Relaxed surfaces of Ni2TiIn (Fm-3m)

Miller indices refer to the conventional cell with roughly a = 6.0 Å. A slab's termination, or an adsorbate's site, needn't be the most stable one. Unless it was free, the lattice is the bulk crystal's, which may come from another functional.

A (110) slab (7 In, 14 Ni and 7 Ti atoms), relaxed in PBEsol:
28
Lattice="4.2684 0 0 0 6.0365 0 0 0 27.5053" pbc="T T F"
In 0 3.018 7.107
Ti 0 0 7.433
Ni 2.134 1.474 7.518
Ni 2.134 4.563 7.518
Ni 0 1.534 9.377
Ti 2.134 3.018 9.42
Ni 0 4.502 9.377
In 2.134 0 9.591
Ti 0 0 11.623
In 0 3.018 11.578
Ni 2.134 1.541 11.665
Ni 2.134 4.496 11.665
In 2.134 0 13.753
Ni 0 1.508 13.753
Ti 2.134 3.018 13.753
Ni 0 4.529 13.753
Ni 2.134 1.541 15.84
Ni 2.134 4.496 15.84
Ti 0 0 15.882
In 0 3.018 15.927
In 2.134 0 17.914
Ni 0 1.534 18.129
Ti 2.134 3.018 18.086
Ni 0 4.502 18.129
Ni 2.134 1.474 19.988
Ni 2.134 4.563 19.988
Ti 0 0 20.073
In 0 3.018 20.398

A (331) slab (16 In, 32 Ni and 16 Ti atoms), relaxed in PBEsol:
64
Lattice="4.2684 0 0 0 18.6057 0 0 0 25.7789" pbc="T T F"
Ti 0 0.015 7.604
In 0 15.612 7.809
In 2.134 6.208 7.904
Ni 2.134 17.177 7.914
Ni 0 7.551 8.031
Ni 0 4.834 8.54
Ni 2.134 14.246 8.585
Ti 2.134 3.444 8.82
Ti 0 12.806 8.844
Ni 0 2.098 8.982
In 0 9.856 9.096
Ni 2.134 11.426 9.244
In 2.134 0.617 9.412
Ni 2.134 8.321 9.695
Ni 0 17.58 9.697
Ti 0 6.836 10.107
Ti 2.134 16.175 10.104
Ni 0 14.73 10.381
Ni 2.134 5.368 10.497
In 0 3.921 10.898
In 2.134 13.273 10.943
Ni 0 11.662 11.076
Ni 2.134 2.479 11.232
Ti 2.134 10.262 11.419
Ti 0 0.968 11.481
Ni 0 8.879 11.641
Ni 2.134 18.139 11.841
In 2.134 7.427 12.207
In 0 16.674 12.165
Ni 0 5.973 12.524
Ni 2.134 15.286 12.562
Ti 2.134 4.434 12.911
Ti 0 13.682 12.867
Ni 0 2.83 13.217
Ni 2.134 12.143 13.255
In 2.134 1.442 13.614
In 0 10.689 13.572
Ni 0 18.583 13.938
Ni 2.134 9.237 14.138
Ti 2.134 17.148 14.298
Ti 0 7.854 14.36
Ni 0 15.637 14.547
Ni 2.134 6.454 14.703
In 0 4.843 14.836
In 2.134 14.195 14.881
Ni 0 12.748 15.281
Ni 2.134 3.386 15.398
Ti 0 1.941 15.675
Ti 2.134 11.28 15.672
Ni 2.134 0.536 16.082
Ni 0 9.795 16.084
In 0 17.5 16.367
Ni 0 6.69 16.535
In 2.134 8.26 16.683
Ni 2.134 16.018 16.797
Ti 2.134 5.31 16.935
Ti 0 14.672 16.959
Ni 0 3.871 17.194
Ni 2.134 13.283 17.239
Ni 2.134 10.565 17.748
Ni 0 0.939 17.865
In 0 11.908 17.874
In 2.134 2.504 17.97
Ti 2.134 18.101 18.175

A (111) slab (8 In, 16 Ni and 8 Ti atoms), relaxed in PBEsol with the first 14 atoms held:
32
Lattice="4.2684 0 0 0 7.3932 0 0 0 28.6407" pbc="T T F"
In 2.134 1.232 11.706
In 0 4.929 11.706
Ni 0 0 12.578
Ni 2.134 3.697 12.578
Ti 0 2.464 13.449
Ti 2.134 6.161 13.449
Ni 2.134 1.232 14.32
Ni 0 4.929 14.32
In 0 0 15.192
In 2.134 3.697 15.192
Ni 0 2.464 16.063
Ni 2.134 6.161 16.063
Ti 2.134 1.232 16.934
Ti 0 4.929 16.934
Ni 0 0.034 7.777
In 2.134 6.048 8.097
In 0 2.542 8.159
Ni 2.134 1.192 9.105
Ni 0 4.943 9.152
Ti 2.134 3.686 9.926
Ti 0 0.007 9.982
Ni 0 2.487 10.801
Ni 2.134 6.133 10.77
Ni 0 0.079 17.812
Ni 2.134 3.645 17.773
In 2.134 6.135 18.568
In 0 2.523 18.803
Ni 2.134 1.19 19.587
Ni 0 5 19.889
Ti 0 0.003 20.314
Ti 2.134 3.763 20.283
Ni 2.134 6.152 21.003

A (311) slab (14 In, 28 Ni and 14 Ti atoms), relaxed in PBEsol:
56
Lattice="7.3932 0 0 2.4644 8.1735 0 0 0 27.4405" pbc="T T F"
In 2.631 3.664 7.347
Ni 9.671 8.156 8.044
Ni 7.646 4.411 8.106
Ti 3.565 1.116 8.382
Ti 4.946 5.194 8.371
Ni 1.339 1.8 8.715
In 6.195 2.404 8.702
Ni 2.584 5.851 8.796
In 7.388 6.803 8.981
Ni 4.646 7.478 9.222
Ni 3.896 3.28 9.697
Ti 1.308 4.062 10.072
Ti 9.825 8.14 10.197
Ni 6.208 4.626 10.336
Ni 4.91 0.92 10.514
In 2.397 1.459 11.021
In 3.791 5.577 11.06
Ni 7.256 2.262 11.255
Ni 8.598 6.294 11.375
Ti 6.186 7.052 11.794
Ti 4.934 2.984 11.931
Ni 2.473 3.717 12.428
Ni 3.771 7.769 12.506
In 7.351 4.432 12.697
In 6.159 0.402 12.787
Ni 3.661 1.052 13.227
Ni 4.964 5.247 13.426
Ti 1.232 1.858 13.72
Ti 2.464 5.944 13.72
Ni 7.357 6.642 14.015
Ni 6.197 2.664 14.214
In 3.698 3.313 14.653
In 4.971 7.456 14.744
Ni 8.551 4.12 14.935
Ni 9.848 8.172 15.013
Ti 4.924 0.731 15.51
Ti 6.136 4.837 15.646
Ni 3.724 5.595 16.066
Ni 2.602 1.453 16.185
In 7.461 2.257 16.419
In 8.531 6.312 16.381
Ni 4.947 2.795 16.927
Ni 6.114 7.263 17.104
Ti 2.497 3.749 17.244
Ti 3.621 7.827 17.369
Ni 5.962 0.435 17.743
Ni 7.676 4.411 18.218
In 4.934 5.085 18.459
Ni 2.344 6.038 18.645
In 3.663 1.311 18.738
Ni 1.125 1.915 18.726
Ti 6.292 2.599 19.058
Ti 7.376 6.694 19.069
Ni 4.676 7.478 19.334
Ni 2.651 3.733 19.396
In 7.227 0.051 20.093
